Relaxed structures from a DFT study of N at the Σ9 (221)[1-10] symmetric tilt grain boundary in fcc Ir

They can include metastable forms and reference structures, such as a clean host or a free molecule. Learned potentials proposed many of the starting structures, and made any amorphous part.

A bicrystal and its third vector (Ir152N), relaxed in r2SCAN:
153
Lattice="5.4376 8.1564 0.0056 -5.4376 8.1564 0.0056 0 0.0171 24.9981" pbc="T T T"
Ir -3.399 6.167 0.544
Ir -0.679 6.169 0.542
Ir 2.039 6.168 0.545
Ir -0.681 14.325 0.548
Ir -4.757 8.35 1.172
Ir -2.04 8.35 1.166
Ir 0.68 8.352 1.166
Ir 3.398 8.352 1.166
Ir -0.679 2.53 1.718
Ir -3.399 10.687 1.724
Ir -0.68 10.686 1.723
Ir 2.039 10.688 1.72
Ir -2.04 4.752 2.404
Ir 0.681 4.753 2.407
Ir -2.04 12.91 2.407
Ir 0.68 12.909 2.409
Ir -3.399 7.018 3.054
Ir -0.68 7.017 3.052
Ir 2.039 7.018 3.058
Ir -0.68 15.174 3.057
Ir 0.68 1.137 3.673
Ir -2.04 9.293 3.673
Ir 0.679 9.294 3.672
Ir 3.399 9.294 3.672
Ir -0.68 3.389 4.303
Ir 2.039 3.387 4.307
Ir -0.68 11.546 4.309
Ir 2.039 11.548 4.31
Ir -2.039 5.661 4.971
Ir 0.678 5.659 4.967
Ir 3.399 5.659 4.961
Ir 0.679 13.818 4.977
Ir -3.399 7.95 5.599
Ir -0.681 7.949 5.599
Ir 2.039 7.947 5.6
Ir 4.759 7.949 5.599
Ir 0.678 2.028 6.246
Ir -2.038 10.185 6.246
Ir 0.677 10.192 6.241
Ir 3.4 10.192 6.241
Ir -0.676 4.286 6.867
Ir 2.039 4.277 6.872
Ir -0.683 12.443 6.873
Ir 2.039 12.442 6.877
Ir -2.04 6.571 7.497
Ir 0.686 6.563 7.496
Ir 3.392 6.563 7.49
Ir 0.681 14.727 7.502
Ir 2.039 8.84 8.134
Ir -3.399 8.833 8.186
Ir -0.676 8.827 8.189
Ir 4.753 8.827 8.189
Ir 0.677 2.93 8.793
Ir -2.037 11.087 8.793
Ir 0.676 11.102 8.792
Ir 3.402 11.102 8.792
Ir -3.399 5.22 9.413
Ir -0.675 5.236 9.423
Ir 2.039 5.177 9.398
Ir -0.685 13.392 9.428
Ir -4.746 7.477 10.088
Ir -2.052 7.477 10.088
Ir 0.635 7.474 10.106
Ir 3.443 7.474 10.1
Ir -0.649 1.562 10.771
Ir -3.399 9.691 10.794
Ir -0.711 9.719 10.777
Ir 2.039 9.785 10.759
Ir -2.041 3.881 11.287
Ir 0.666 3.853 11.296
Ir -2.026 12.01 11.296
Ir 0.681 12.037 11.292
N 2.039 7.902 11.523
Ir 2.039 5.907 12.028
Ir -0.698 6.032 11.969
Ir -3.399 6.06 11.954
Ir -0.661 14.188 11.975
Ir 0.683 2.014 13.063
Ir -2.043 10.17 13.063
Ir 0.654 10.223 13.07
Ir 3.424 10.223 13.07
Ir 2.039 8.015 13.616
Ir -3.399 7.983 13.668
Ir -0.687 7.985 13.674
Ir 4.764 7.985 13.674
Ir -2.044 5.67 14.248
Ir 0.664 5.667 14.269
Ir 3.414 5.667 14.264
Ir 0.684 13.826 14.254
Ir -0.678 3.438 14.918
Ir 2.039 3.434 14.926
Ir -0.682 11.595 14.923
Ir 2.039 11.593 14.923
Ir 0.682 1.17 15.576
Ir -2.042 9.326 15.576
Ir 0.681 9.327 15.564
Ir 3.396 9.327 15.564
Ir -3.399 7.056 16.193
Ir -0.678 7.057 16.188
Ir 2.039 7.054 16.185
Ir -0.682 15.213 16.193
Ir -2.039 4.796 16.824
Ir 0.679 4.796 16.826
Ir -2.038 12.952 16.826
Ir 0.679 12.952 16.83
Ir -0.682 2.521 17.485
Ir -3.399 10.681 17.498
Ir -0.678 10.678 17.491
Ir 2.039 10.679 17.489
Ir -4.758 8.396 18.134
Ir -2.039 8.396 18.128
Ir 0.682 8.393 18.122
Ir 3.396 8.393 18.122
Ir -3.399 6.148 18.753
Ir 2.039 6.149 18.77
Ir -0.678 6.151 18.753
Ir -0.682 14.307 18.758
Ir -2.039 3.905 19.388
Ir 0.679 3.904 19.394
Ir -2.039 12.06 19.394
Ir 0.679 12.061 19.393
Ir -0.68 1.62 20.017
Ir -3.399 9.777 20.03
Ir -0.68 9.776 20.023
Ir 2.039 9.775 20.022
Ir -4.758 7.507 20.685
Ir -2.039 7.507 20.685
Ir 0.679 7.508 20.69
Ir 3.399 7.508 20.685
Ir -3.399 5.25 21.317
Ir -0.68 5.251 21.318
Ir 2.039 5.25 21.319
Ir -0.679 13.408 21.324
Ir 0.68 2.972 21.942
Ir -2.04 11.129 21.942
Ir 0.679 11.13 21.941
Ir 3.399 11.13 21.941
Ir -3.399 8.864 22.599
Ir -0.68 8.865 22.592
Ir 2.039 8.867 22.592
Ir 4.758 8.865 22.592
Ir -2.039 6.643 23.274
Ir 0.68 6.644 23.276
Ir 3.398 6.644 23.271
Ir 0.68 14.8 23.279
Ir -0.68 4.309 23.824
Ir 2.039 4.308 23.828
Ir -0.68 12.466 23.829
Ir 2.039 12.464 23.832
Ir 0.68 2.126 24.451
Ir -2.04 10.282 24.451
Ir 0.679 10.283 24.451
Ir 3.399 10.283 24.451

A bicrystal and its third vector (Ir76N), relaxed in r2SCAN:
77
Lattice="5.4376 0 0.0001 2.7188 8.1564 0.009 0.0003 0.0276 25.0394" pbc="T T T"
Ir 4.759 6.174 0.546
Ir 7.478 6.171 0.546
Ir 0.681 0.199 1.161
Ir 3.4 0.2 1.162
Ir 2.04 2.532 1.727
Ir 4.759 2.538 1.721
Ir 3.4 4.76 2.41
Ir 6.119 4.76 2.41
Ir 4.76 7.024 3.057
Ir 7.478 7.026 3.055
Ir 0.682 1.143 3.673
Ir 3.4 1.143 3.673
Ir 2.041 3.391 4.311
Ir 4.76 3.391 4.304
Ir 3.403 5.663 4.969
Ir 6.116 5.663 4.969
Ir 7.478 7.948 5.604
Ir 4.76 7.95 5.603
Ir 0.685 2.03 6.246
Ir 3.397 2.03 6.247
Ir 2.041 4.296 6.865
Ir 4.76 4.284 6.877
Ir 3.396 6.566 7.496
Ir 6.123 6.566 7.496
Ir 4.76 0.685 8.144
Ir 2.041 0.653 8.207
Ir 3.401 2.94 8.783
Ir 6.118 2.94 8.783
Ir 2.041 5.187 9.4
Ir 4.76 5.251 9.431
Ir 3.433 7.47 10.135
Ir 6.085 7.47 10.135
Ir 2.041 1.589 10.791
Ir 4.759 1.624 10.77
Ir 3.406 3.858 11.291
Ir 6.113 3.858 11.291
N 7.478 7.907 11.557
Ir 4.759 6.012 12.012
Ir 2.041 5.904 12.06
Ir 0.699 2.079 13.103
Ir 3.381 2.079 13.104
Ir 7.478 8.025 13.65
Ir 4.759 8 13.716
Ir 3.41 5.695 14.317
Ir 6.108 5.695 14.317
Ir 2.04 3.455 14.967
Ir 4.759 3.456 14.958
Ir 0.674 1.191 15.604
Ir 3.406 1.191 15.604
Ir 4.759 7.079 16.237
Ir 7.478 7.079 16.231
Ir 3.398 4.82 16.867
Ir 6.12 4.82 16.867
Ir 2.04 2.545 17.528
Ir 4.759 2.542 17.53
Ir 0.679 0.263 18.164
Ir 3.401 0.263 18.164
Ir 4.759 6.177 18.8
Ir 7.478 6.172 18.81
Ir 3.4 3.927 19.433
Ir 6.117 3.927 19.433
Ir 2.04 1.646 20.062
Ir 4.759 1.648 20.062
Ir 3.401 7.535 20.733
Ir 6.117 7.535 20.733
Ir 2.04 5.28 21.358
Ir 4.759 5.28 21.362
Ir 3.401 3.002 21.982
Ir 6.117 3.002 21.982
Ir 2.04 0.74 22.634
Ir 4.759 0.741 22.631
Ir 3.399 6.672 23.316
Ir 6.12 6.672 23.316
Ir 2.04 4.337 23.868
Ir 4.759 4.337 23.871
Ir 3.4 2.157 24.493
Ir 6.119 2.157 24.493
